Relaxed structures from a DFT study of these cases:
- (cyclopentadienyl)tris(dimethylamido)hafnium adsorbed on a full inhibitor layer of 2,2,6,6-tetramethyl-3,5-heptanedione (enol) (bound by Hthd + NH2* → C11H19O2* + NH3; 1.7 per nm²) on amorphous Si3N4 with 4.3 NH2 and 4.3 NH per nm²
- the reaction N-H* + HfCp(NMe2)3 → N-Hf(C5H5)(NMe2)2* + HNMe2 (HfCp(NMe2)3 = (cyclopentadienyl)tris(dimethylamido)hafnium) at a full inhibitor layer of 2,2,6,6-tetramethyl-3,5-heptanedione (enol) (bound by Hthd + NH2* → C11H19O2* + NH3; 1.7 per nm²) on amorphous Si3N4 with 4.3 NH2 and 4.3 NH per nm²
- the reaction [C11H19O2]* + HfCp(NMe2)3 → NMe2* + [C11H19O2]Hf(C5H5)(NMe2)2 (HfCp(NMe2)3 = (cyclopentadienyl)tris(dimethylamido)hafnium) at a full inhibitor layer of 2,2,6,6-tetramethyl-3,5-heptanedione (enol) (bound by Hthd + NH2* → C11H19O2* + NH3; 1.7 per nm²) on amorphous Si3N4 with 4.3 NH2 and 4.3 NH per nm²
- (cyclopentadienyl)tris(dimethylamido)hafnium adsorbed on a full inhibitor layer of 2,2,6,6-tetramethyl-3,5-heptanedione (enol) (bound by Hthd + NH2* → C11H19O2* + NH3; 1.7 per nm²), less one molecule per cell, on amorphous Si3N4 with 4.3 NH2 and 4.3 NH per nm²
- the reaction N-H* + HfCp(NMe2)3 → N-Hf(C5H5)(NMe2)2* + HNMe2 (HfCp(NMe2)3 = (cyclopentadienyl)tris(dimethylamido)hafnium) at a full inhibitor layer of 2,2,6,6-tetramethyl-3,5-heptanedione (enol) (bound by Hthd + NH2* → C11H19O2* + NH3; 1.7 per nm²), less one molecule per cell, on amorphous Si3N4 with 4.3 NH2 and 4.3 NH per nm²
- the reaction [C11H19O2]* + HfCp(NMe2)3 → NMe2* + [C11H19O2]Hf(C5H5)(NMe2)2 (HfCp(NMe2)3 = (cyclopentadienyl)tris(dimethylamido)hafnium) at a full inhibitor layer of 2,2,6,6-tetramethyl-3,5-heptanedione (enol) (bound by Hthd + NH2* → C11H19O2* + NH3; 1.7 per nm²), less one molecule per cell, on amorphous Si3N4 with 4.3 NH2 and 4.3 NH per nm²

They can include metastable forms and reference structures, such as a clean host or a free molecule. Learned potentials proposed many of the starting structures, and made any amorphous part.

A slab (C33H85HfN47O4Si31), relaxed in r2SCAN+rVV10 with the first 39 atoms held:
201
Lattice="10.7284 0 0 0.5929 10.8538 0 0 0 32.5" pbc="T T F"
H 2.188 4.547 6
H 5.754 2.33 6.18
H 10.494 4.261 6.169
H 3.997 7.335 6.398
H 6.981 8.052 6.418
H 3.483 2.948 6.589
H 6.258 10.457 6.727
H 5.228 4.859 6.786
Si 1.007 4.577 6.898
H 1.956 8.568 7.009
H 10.335 1.802 7.179
N 3.734 6.919 7.282
Si 5.192 1.868 7.478
N 3.711 2.662 7.536
N 8.811 6.255 7.483
H 2.967 10.382 7.474
N 5.474 0.144 7.553
H 8.732 0.884 7.606
H 11.187 8.916 7.608
N 0.959 6.191 7.706
Si 7.428 7.49 7.714
N 8.138 0.096 7.828
Si 4.791 5.75 7.882
Si 2.231 7.385 7.867
N 10.335 8.554 8.019
N 1.193 3.546 8.275
Si 10.277 6.88 8.401
N 3.258 10.443 8.433
Si 10.619 2.415 8.501
N 6.178 6.616 8.522
Si 6.697 0.455 8.707
N 6.376 2.136 8.839
Si 2.889 3.427 8.774
Si 9.291 9.658 8.783
Si 8.696 4.95 8.914
N 7.897 8.588 8.904
N 9.094 3.269 8.985
N 3.942 4.813 9.137
N 2.371 7.853 9.543
Si 2.25 0.795 9.612
N 0.527 1.131 9.565
Si 3.479 9.259 9.633
Si 7.499 3.03 9.842
N 9.786 5.987 9.781
N 7.271 4.744 9.883
N 3.066 2.264 10.001
N 4.984 8.639 9.981
Si 6.633 8.931 10.021
Si 6.421 6.202 10.217
N 9.644 10.49 10.325
N 7.102 10.533 10.351
Si 3.923 5.09 10.821
N 3.407 10.562 10.806
Si 10.524 0.247 10.908
Si 1.983 7.078 11.121
N 5.004 6.287 11.212
N 6.967 7.636 11.162
N 2.311 5.348 11.295
Si 10.034 5.744 11.427
N 7.8 2.462 11.459
Si 8.424 10.278 11.516
Si 3.656 2.451 11.621
N 4.641 3.79 11.604
Si 4.773 7.959 11.616
N 0.956 9.662 11.627
N 10.526 4.106 11.726
N 0.393 7.032 11.791
N 3.08 8.022 12.127
N 4.739 1.265 12.232
N 10.489 1.356 12.277
Si 9.448 2.788 12.257
Si 4.358 10.714 12.254
Si 1.419 4.245 12.354
N 8.66 5.942 12.433
N 8.964 8.805 12.389
Si 6.465 1.738 12.526
H 5.118 3.998 12.478
Si 10.651 8.549 12.482
N 2.217 2.705 12.587
Si 7.94 7.451 12.565
N 5.225 9.292 12.664
Si 2.154 9.359 12.843
N 7.263 0.264 12.88
H 6.164 9.509 12.978
Si 1.275 1.388 13.22
H 8.583 5.274 13.195
N 2.928 10.845 13.306
H 4.829 6.202 13.486
H 7.785 0.18 13.751
N 6.278 2.835 13.826
N 9.116 3.271 13.888
N 0.907 8.815 13.894
N 1.219 4.826 13.966
O 7.012 7.427 13.973
H 0.805 5.746 14.074
H 7.103 3.324 14.16
H 9.941 3.758 14.236
H 8.976 2.469 14.502
C 4.55 5.914 14.493
H 5.633 2.581 14.56
H 2.027 4.733 14.563
H 4.668 4.831 14.568
H 3.498 6.175 14.623
H 0.944 8.158 14.657
O 0.884 1.731 14.801
H 4.893 8.628 14.83
O 9.828 6.985 14.883
H 3.205 2.71 14.958
C 6.847 6.718 15.095
O 9.047 0.719 15.187
H 3.41 0.12 15.382
C 5.391 6.626 15.553
C 9.261 6.409 15.81
C 4.869 8.057 15.757
H 7.623 10.18 15.809
C 7.837 6.188 15.866
C 3.13 2.799 16.043
C 1.06 1.356 16.059
H 1.274 6.208 16.067
H 3.832 8.007 16.104
H 10.741 4.04 16.173
C 9.43 0.536 16.343
H 2.59 3.721 16.28
H 8.822 8.989 16.293
C 3.303 0.335 16.444
H 4.136 2.892 16.46
H 5.459 8.584 16.511
C 2.444 1.59 16.68
H 7.493 5.641 16.728
C 8.171 9.783 16.665
C 0.044 0.824 16.796
H 7.036 1.621 16.768
H 5.575 4.84 16.804
H 4.295 0.489 16.881
H 9.146 3.942 16.929
C 5.204 5.866 16.866
H 3.435 10.319 16.918
C 10.138 4.393 17.012
C 10.072 5.926 17.035
C 0.755 6.504 16.977
H 0.737 7.597 17.011
H 4.132 5.813 17.075
C 8.392 0.026 17.359
H 7.458 9.355 17.369
C 7.473 1.216 17.685
H 5.676 6.363 17.715
H 0.267 0.611 17.827
H 1.335 6.143 17.83
H 10.593 4.034 17.94
C 2.367 1.839 18.192
H 8.023 2.014 18.193
H 6.667 0.885 18.346
C 9.409 6.383 18.345
H 9.207 7.456 18.343
H 1.7 2.669 18.432
H 8.471 5.858 18.538
H 10.315 9.549 18.462
H 3.367 2.091 18.556
H 2.036 0.957 18.744
H 5.072 9.705 18.735
C 9.586 10.34 18.656
H 3.095 8.14 18.757
H 6.772 7.631 18.911
H 2.22 9.641 19.125
H 9.487 0.268 19.237
H 3.516 4.824 19.185
H 10.082 6.166 19.18
H 1.395 8.079 19.224
H 8.793 9.923 19.281
H 5.914 4.674 19.449
C 2.349 8.587 19.423
C 5.66 9.434 19.599
C 6.551 8.341 19.693
C 3.45 5.183 20.225
H 2.565 5.814 20.318
C 5.808 5.058 20.477
N 4.646 5.911 20.611
H 6.725 5.591 20.733
N 2.722 8.442 20.813
C 5.675 10.115 20.842
H 3.301 4.294 20.858
C 7.114 8.342 20.99
H 4.494 0.134 21.089
H 5.739 4.18 21.138
Hf 4.61 7.844 21.28
H 7.837 7.636 21.373
H 0.73 8.378 21.5
H 1.458 9.988 21.521
C 1.671 8.919 21.683
C 6.571 9.439 21.7
H 1.946 8.777 22.729
H 6.798 9.703 22.721
H 4.399 5.544 23.35
N 4.45 7.639 23.3
H 4.427 9.716 23.65
C 4.402 6.392 24.036
C 4.449 8.771 24.2
H 3.497 6.33 24.659
H 5.264 6.285 24.711
H 3.564 8.757 24.854
H 5.335 8.783 24.855

A slab (C33H85HfN47O4Si31), relaxed in r2SCAN+rVV10 with the first 39 atoms held:
201
Lattice="10.7284 0 0 0.5929 10.8538 0 0 0 32.5" pbc="T T F"
H 2.188 4.547 6
H 5.754 2.33 6.18
H 10.494 4.261 6.169
H 3.997 7.335 6.398
H 6.981 8.052 6.418
H 3.483 2.948 6.589
H 6.258 10.457 6.727
H 5.228 4.859 6.786
Si 1.007 4.577 6.898
H 1.956 8.568 7.009
H 10.335 1.802 7.179
N 3.734 6.919 7.282
Si 5.192 1.868 7.478
N 3.711 2.662 7.536
N 8.811 6.255 7.483
H 2.967 10.382 7.474
N 5.474 0.144 7.553
H 8.732 0.884 7.606
H 11.187 8.916 7.608
N 0.959 6.191 7.706
Si 7.428 7.49 7.714
N 8.138 0.096 7.828
Si 4.791 5.75 7.882
Si 2.231 7.385 7.867
N 10.335 8.554 8.019
N 1.193 3.546 8.275
Si 10.277 6.88 8.401
N 3.258 10.443 8.433
Si 10.619 2.415 8.501
N 6.178 6.616 8.522
Si 6.697 0.455 8.707
N 6.376 2.136 8.839
Si 2.889 3.427 8.774
Si 9.291 9.658 8.783
Si 8.696 4.95 8.914
N 7.897 8.588 8.904
N 9.094 3.269 8.985
N 3.942 4.813 9.137
N 2.371 7.853 9.543
Si 2.249 0.795 9.611
N 0.526 1.13 9.565
Si 3.477 9.26 9.635
Si 7.501 3.029 9.84
N 9.786 5.987 9.783
N 7.271 4.743 9.884
N 3.068 2.262 9.997
N 4.982 8.64 9.98
Si 6.632 8.93 10.019
Si 6.421 6.201 10.216
N 9.646 10.486 10.326
N 7.103 10.532 10.351
Si 3.924 5.09 10.822
N 3.401 10.564 10.808
Si 10.526 0.243 10.91
Si 1.982 7.078 11.123
N 5.005 6.288 11.214
N 6.97 7.635 11.155
N 2.313 5.349 11.302
Si 10.033 5.744 11.43
N 7.807 2.458 11.454
Si 8.424 10.276 11.517
Si 3.66 2.449 11.614
N 4.645 3.788 11.598
Si 4.771 7.96 11.615
N 0.953 9.659 11.636
N 10.527 4.107 11.734
N 0.392 7.03 11.793
N 3.079 8.022 12.129
N 4.74 1.263 12.227
N 10.496 1.355 12.277
Si 9.452 2.785 12.256
Si 4.355 10.713 12.256
Si 1.423 4.244 12.361
N 8.661 5.945 12.44
N 8.961 8.804 12.394
Si 6.467 1.739 12.519
H 5.127 3.993 12.47
Si 10.648 8.545 12.486
N 2.221 2.703 12.577
Si 7.933 7.451 12.562
N 5.227 9.293 12.658
N 7.262 0.264 12.879
Si 2.15 9.354 12.853
H 6.167 9.512 12.969
Si 1.284 1.388 13.216
H 8.587 5.279 13.204
N 2.928 10.836 13.317
H 4.763 6.18 13.489
H 7.795 0.183 13.744
N 6.294 2.854 13.802
N 9.121 3.262 13.889
N 0.903 8.802 13.901
N 1.229 4.798 13.985
O 6.981 7.435 13.955
H 7.12 3.354 14.116
H 0.824 5.718 14.126
H 9.952 3.737 14.242
H 8.965 2.463 14.502
H 5.65 2.627 14.544
C 4.49 5.919 14.505
H 2.029 4.672 14.588
H 4.599 4.835 14.604
H 3.442 6.191 14.638
H 0.938 8.145 14.665
O 0.93 1.763 14.804
H 4.885 8.65 14.797
H 3.375 2.473 14.898
O 9.815 6.967 14.935
O 9.132 0.637 15.122
C 6.802 6.716 15.069
H 3.865 0.796 15.154
C 5.348 6.646 15.542
C 3.624 1.731 15.659
C 4.834 8.085 15.727
C 7.78 6.154 15.826
C 9.206 6.371 15.821
H 7.565 10.287 15.788
C 1.142 1.247 16.008
H 3.789 8.045 16.048
H 4.508 2.071 16.206
H 1.202 6.032 16.219
H 8.682 8.983 16.175
C 9.513 0.42 16.271
H 10.537 3.928 16.268
H 5.414 8.609 16.492
C 8.119 9.815 16.601
C 0.147 0.635 16.712
C 2.494 1.549 16.672
H 7.421 5.598 16.674
H 7.253 1.698 16.784
H 2.074 3.691 16.789
H 5.515 4.869 16.81
H 8.905 3.942 16.945
C 5.175 5.907 16.872
C 9.918 4.328 17.073
H 4.11 5.886 17.115
C 9.94 5.863 17.081
C 0.647 6.376 17.091
H 0.673 7.468 17.093
H 3.487 10.317 17.156
H 7.401 9.419 17.324
C 9.048 10.816 17.295
C 2.344 2.868 17.452
C 2.909 0.44 17.646
H 0.394 0.34 17.719
C 7.656 1.218 17.679
H 5.699 6.402 17.695
H 3.297 3.113 17.931
H 3.93 0.637 17.985
H 10.306 3.954 18.023
H 1.162 6.027 17.989
H 8.28 1.94 18.212
H 1.579 2.785 18.226
H 6.821 0.941 18.33
H 9.04 7.437 18.311
H 10.286 9.339 18.305
C 9.23 6.363 18.352
H 3.887 7.942 18.432
H 2.282 0.397 18.537
H 8.278 5.858 18.523
C 9.64 10.184 18.552
H 1.668 9.344 18.916
H 9.625 0.048 19.14
H 9.871 6.167 19.216
C 3.164 7.733 19.204
H 5.314 9.6 19.216
H 8.838 9.809 19.191
H 6.657 8.464 19.449
C 1.988 8.47 19.458
C 6.091 9.287 19.919
H 6.784 10.135 20.029
C 3.224 6.668 20.137
H 4.012 5.931 20.203
H 0.921 1.074 20.347
H 3.277 1.651 20.502
C 1.317 7.867 20.546
C 2.082 6.751 20.966
H 11.111 8.192 20.981
N 5.53 8.906 21.196
H 0.896 10.518 21.229
C 1.04 0.467 21.261
C 3.335 1.044 21.42
N 2.978 10.801 21.388
H 4.355 0.67 21.521
Hf 3.512 8.826 21.461
H 7.178 7.696 21.744
H 1.84 6.084 21.781
H 0.784 1.122 22.108
C 6.575 8.535 22.125
H 3.131 1.724 22.263
H 7.267 9.374 22.299
H 4.002 6.38 23.141
H 6.149 8.246 23.086
N 3.395 8.374 23.444
C 3.646 7.038 23.939
H 2.8 10.262 24.131
H 2.744 6.58 24.376
C 2.981 9.258 24.515
H 4.417 7.043 24.724
H 2.06 8.904 25.002
H 3.752 9.324 25.297

A slab (C33H85HfN47O4Si31), relaxed in r2SCAN+rVV10 with the first 39 atoms held:
201
Lattice="10.7284 0 0 0.5929 10.8538 0 0 0 32.5" pbc="T T F"
H 2.188 4.547 6
H 5.754 2.33 6.18
H 10.494 4.261 6.169
H 3.997 7.335 6.398
H 6.981 8.052 6.418
H 3.483 2.948 6.589
H 6.258 10.457 6.727
H 5.228 4.859 6.786
Si 1.007 4.577 6.898
H 1.956 8.568 7.009
H 10.335 1.802 7.179
N 3.734 6.919 7.282
Si 5.192 1.868 7.478
N 3.711 2.662 7.536
N 8.811 6.255 7.483
H 2.967 10.382 7.474
N 5.474 0.144 7.553
H 8.732 0.884 7.606
H 11.187 8.916 7.608
N 0.959 6.191 7.706
Si 7.428 7.49 7.714
N 8.138 0.096 7.828
Si 4.791 5.75 7.882
Si 2.231 7.385 7.867
N 10.335 8.554 8.019
N 1.193 3.546 8.275
Si 10.277 6.88 8.401
N 3.258 10.443 8.433
Si 10.619 2.415 8.501
N 6.178 6.616 8.522
Si 6.697 0.455 8.707
N 6.376 2.136 8.839
Si 2.889 3.427 8.774
Si 9.291 9.658 8.783
Si 8.696 4.95 8.914
N 7.897 8.588 8.904
N 9.094 3.269 8.985
N 3.942 4.813 9.137
N 2.371 7.853 9.543
Si 2.25 0.795 9.612
N 0.527 1.131 9.563
Si 3.48 9.259 9.633
Si 7.5 3.03 9.842
N 9.787 5.987 9.782
N 7.271 4.744 9.883
N 3.063 2.266 10.003
N 4.984 8.638 9.979
Si 6.632 8.931 10.019
Si 6.421 6.202 10.217
N 7.101 10.533 10.349
N 9.644 10.492 10.323
Si 3.923 5.091 10.822
N 3.408 10.562 10.804
Si 10.523 0.248 10.907
Si 1.984 7.078 11.122
N 5.005 6.287 11.213
N 6.967 7.637 11.161
N 2.311 5.349 11.298
Si 10.036 5.745 11.428
N 7.8 2.464 11.46
Si 8.423 10.279 11.514
Si 3.653 2.452 11.624
N 4.639 3.79 11.605
Si 4.775 7.959 11.615
N 0.957 9.663 11.623
N 10.527 4.108 11.731
N 0.394 7.034 11.793
N 3.081 8.023 12.128
N 4.738 1.267 12.231
N 10.489 1.357 12.276
Si 9.448 2.79 12.259
Si 4.359 10.715 12.252
Si 1.42 4.249 12.362
N 8.66 5.943 12.432
N 8.965 8.807 12.386
Si 6.463 1.739 12.525
H 5.116 3.999 12.478
Si 10.652 8.552 12.481
N 2.216 2.707 12.596
Si 7.942 7.453 12.562
N 5.228 9.294 12.659
Si 2.155 9.362 12.839
N 7.258 0.262 12.877
H 6.165 9.512 12.978
Si 1.272 1.387 13.221
H 8.587 5.278 13.197
N 2.929 10.848 13.303
H 4.833 6.162 13.494
H 7.78 0.18 13.747
N 6.276 2.832 13.826
N 9.114 3.271 13.889
N 0.91 8.823 13.892
N 1.224 4.829 13.975
O 7.014 7.43 13.969
H 0.815 5.751 14.088
H 7.096 3.327 14.162
H 9.941 3.752 14.244
H 8.963 2.469 14.5
C 4.563 5.885 14.507
H 5.625 2.584 14.556
H 2.028 4.727 14.575
H 4.691 4.805 14.599
H 3.51 6.139 14.641
H 0.946 8.169 14.658
O 0.867 1.717 14.802
H 4.847 8.589 14.774
O 9.834 7.011 14.874
H 3.192 2.685 14.998
C 6.856 6.721 15.092
O 9.02 0.702 15.159
H 3.388 0.105 15.381
C 5.402 6.623 15.551
C 4.867 8.054 15.722
C 9.273 6.442 15.808
H 7.554 10.213 15.8
C 7.851 6.202 15.864
C 1.022 1.34 16.063
C 3.11 2.76 16.084
H 1.306 6.301 16.103
H 3.848 8.002 16.117
H 10.793 4.116 16.176
C 9.377 0.555 16.329
H 2.58 3.685 16.33
C 3.246 0.286 16.445
H 5.484 8.617 16.426
H 8.72 9.024 16.366
H 4.115 2.835 16.509
H 6.996 1.702 16.65
C 2.403 1.548 16.696
H 7.512 5.656 16.728
C 8.078 9.849 16.685
C 10.718 0.828 16.792
H 5.592 4.865 16.841
H 4.223 0.401 16.926
C 5.224 5.894 16.882
H 3.341 10.263 16.867
H 9.214 3.985 16.96
C 10.196 4.458 17.024
C 10.091 5.99 17.042
C 0.758 6.61 16.993
H 0.704 7.702 16.991
H 4.154 5.849 17.102
C 8.306 0.11 17.343
H 7.344 9.469 17.397
C 7.402 1.328 17.594
H 5.704 6.41 17.716
H 0.197 0.62 17.828
H 10.675 4.115 17.946
H 1.333 6.297 17.869
H 7.954 2.136 18.082
H 6.572 1.042 18.247
C 2.32 1.765 18.213
C 9.408 6.431 18.345
H 9.198 7.502 18.347
H 1.671 2.606 18.468
H 8.475 5.895 18.523
H 4.927 9.265 18.523
H 10.173 9.659 18.535
H 3.323 1.983 18.588
H 1.963 0.879 18.74
C 9.458 10.473 18.676
H 3.89 4.462 19.009
H 6.933 7.59 19.103
H 9.363 0.418 19.231
H 10.073 6.214 19.187
H 1.266 8.431 19.219
H 2.769 9.353 19.176
H 8.643 10.099 19.301
H 6.307 4.658 19.367
C 5.433 9.192 19.474
C 6.492 8.306 19.779
C 2.015 8.938 19.843
C 3.735 4.796 20.047
H 2.778 5.32 20.09
H 1.496 9.774 20.341
C 6.082 4.96 20.404
N 4.814 5.652 20.499
C 5.158 9.959 20.632
H 3.655 3.888 20.667
H 4.391 10.714 20.723
H 6.905 5.585 20.758
N 2.597 8.024 20.801
H 6.082 4.04 21.009
H 0.838 6.86 20.988
C 6.867 8.517 21.125
Hf 4.543 7.544 21.215
C 1.541 7.434 21.61
H 7.642 7.99 21.662
C 6.042 9.542 21.652
H 0.952 8.208 22.126
H 1.954 6.763 22.365
H 6.077 9.924 22.661
H 5.074 5.154 23.224
N 4.436 7.147 23.214
H 3.724 9.093 23.58
C 4.799 5.943 23.925
C 4.04 8.199 24.127
H 3.963 5.574 24.54
H 5.647 6.107 24.609
H 3.19 7.885 24.752
H 4.854 8.491 24.809

A slab (C22H68HfN48O2Si31), relaxed in r2SCAN+rVV10 with the first 39 atoms held:
172
Lattice="10.7284 0 0 0.5929 10.8538 0 0 0 30" pbc="T T F"
H 2.188 4.547 6
H 5.754 2.33 6.18
H 10.494 4.261 6.169
H 3.997 7.335 6.398
H 6.981 8.052 6.418
H 3.483 2.948 6.589
H 6.258 10.457 6.727
H 5.228 4.859 6.786
Si 1.007 4.577 6.898
H 1.956 8.568 7.009
H 10.335 1.802 7.178
N 3.734 6.919 7.282
Si 5.192 1.868 7.478
N 3.711 2.662 7.536
N 8.811 6.255 7.483
H 2.967 10.382 7.474
N 5.474 0.144 7.553
H 8.732 0.884 7.606
H 11.187 8.916 7.608
N 0.959 6.191 7.706
Si 7.428 7.49 7.714
N 8.138 0.096 7.828
Si 4.791 5.75 7.882
Si 2.231 7.385 7.867
N 10.335 8.554 8.019
N 1.193 3.546 8.275
Si 10.277 6.88 8.401
N 3.258 10.443 8.433
Si 10.619 2.415 8.501
N 6.178 6.616 8.522
Si 6.697 0.455 8.707
N 6.376 2.136 8.839
Si 2.889 3.427 8.774
Si 9.291 9.658 8.783
Si 8.696 4.95 8.914
N 7.897 8.588 8.904
N 9.094 3.269 8.985
N 3.942 4.813 9.137
N 2.371 7.853 9.543
Si 2.252 0.796 9.613
N 0.532 1.137 9.561
Si 3.473 9.261 9.639
Si 7.499 3.029 9.847
N 9.785 5.981 9.785
N 7.278 4.749 9.903
N 3.062 2.266 10.005
N 4.974 8.64 9.991
Si 6.622 8.931 10.007
Si 6.405 6.201 10.218
N 7.096 10.533 10.338
N 9.645 10.519 10.305
Si 3.924 5.074 10.826
N 3.395 10.563 10.812
Si 10.523 0.26 10.897
Si 2.006 7.062 11.109
N 4.997 6.271 11.226
N 6.932 7.642 11.152
N 2.308 5.33 11.281
Si 10.047 5.754 11.437
N 7.795 2.462 11.465
Si 8.425 10.292 11.49
Si 3.637 2.439 11.632
N 4.63 3.773 11.618
Si 4.79 7.945 11.631
N 0.957 9.671 11.612
N 10.521 4.115 11.764
N 0.416 7.034 11.751
N 3.082 8.01 12.138
N 4.713 1.247 12.237
N 10.473 1.354 12.271
Si 9.441 2.787 12.272
N 8.975 8.811 12.304
Si 4.327 10.699 12.277
Si 1.427 4.248 12.374
Si 10.643 8.545 12.405
Si 6.438 1.726 12.52
H 5.102 3.994 12.492
N 8.766 6.046 12.538
N 2.198 2.692 12.604
Si 7.898 7.495 12.564
N 5.22 9.286 12.699
Si 2.134 9.338 12.838
N 7.233 0.245 12.858
H 6.181 9.588 12.852
H 8.437 5.262 13.092
Si 1.248 1.373 13.23
N 2.894 10.819 13.322
H 7.758 0.175 13.729
N 6.265 2.822 13.813
N 9.105 3.244 13.911
N 0.857 8.765 13.866
N 1.316 4.892 13.98
H 1.025 5.862 14.018
N 6.981 7.417 14.005
H 7.096 3.302 14.141
H 6.242 8.065 14.229
H 9.909 3.754 14.276
H 8.992 2.423 14.507
H 5.603 2.606 14.542
H 2.157 4.787 14.534
H 0.972 8.088 14.606
O 0.826 1.693 14.808
H 7.456 7.098 14.837
H 3.418 2.067 14.923
O 8.986 0.611 15.1
H 6.204 5.269 15.425
H 7.601 9.805 15.403
H 3.777 0.43 15.484
H 9.55 8.254 15.702
C 3.544 1.444 15.811
C 1.034 1.069 15.972
C 9.461 0.056 16.09
H 9.365 5.138 16.143
H 1.815 3.572 16.279
H 4.391 1.831 16.386
H 6.62 3.825 16.366
H 4.971 4.462 16.403
C 6.036 4.751 16.379
C 7.7 10.123 16.441
C 0.094 0.263 16.541
H 6.757 0.302 16.509
H 5.748 7.372 16.63
C 2.302 1.488 16.708
C 9.61 8.546 16.753
H 8.698 2.651 16.887
C 9.141 9.995 16.932
C 2.063 2.949 17.139
C 9.551 4.697 17.112
H 10.644 8.416 17.084
H 7.05 9.496 17.056
H 8.971 7.879 17.34
C 9.191 3.387 17.507
N 6.391 5.564 17.525
H 0.958 10.657 17.478
H 2.967 3.339 17.615
C 5.62 6.79 17.554
H 4.543 6.583 17.654
H 3.27 10.436 17.697
H 1.241 3.018 17.85
C 2.57 0.639 17.951
C 10.176 5.324 18.213
H 10.561 6.331 18.228
H 3.502 0.971 18.411
H 5.924 7.421 18.391
C 9.184 10.378 18.417
H 5.14 3.204 18.453
H 8.28 0.562 18.561
H 1.78 0.746 18.697
C 9.614 3.2 18.848
Hf 7.747 4.895 18.894
H 10.172 10.248 18.862
H 8.486 9.742 18.968
H 5.729 1.7 19.19
C 10.22 4.397 19.284
H 9.483 2.304 19.436
C 5.495 2.762 19.385
N 6.638 3.484 19.889
H 4.656 2.775 20.1
H 10.63 4.58 20.267
N 7.928 6.387 20.276
H 9.932 7.016 20.296
H 5.865 6.053 20.598
C 9.003 7.166 20.844
H 8.772 8.241 20.823
H 6.394 7.72 20.884
H 7.421 1.86 21.014
C 6.685 6.664 20.985
C 7.115 2.915 21.128
H 7.978 3.472 21.507
H 6.34 2.942 21.909
H 9.182 6.902 21.898
H 6.779 6.448 22.06
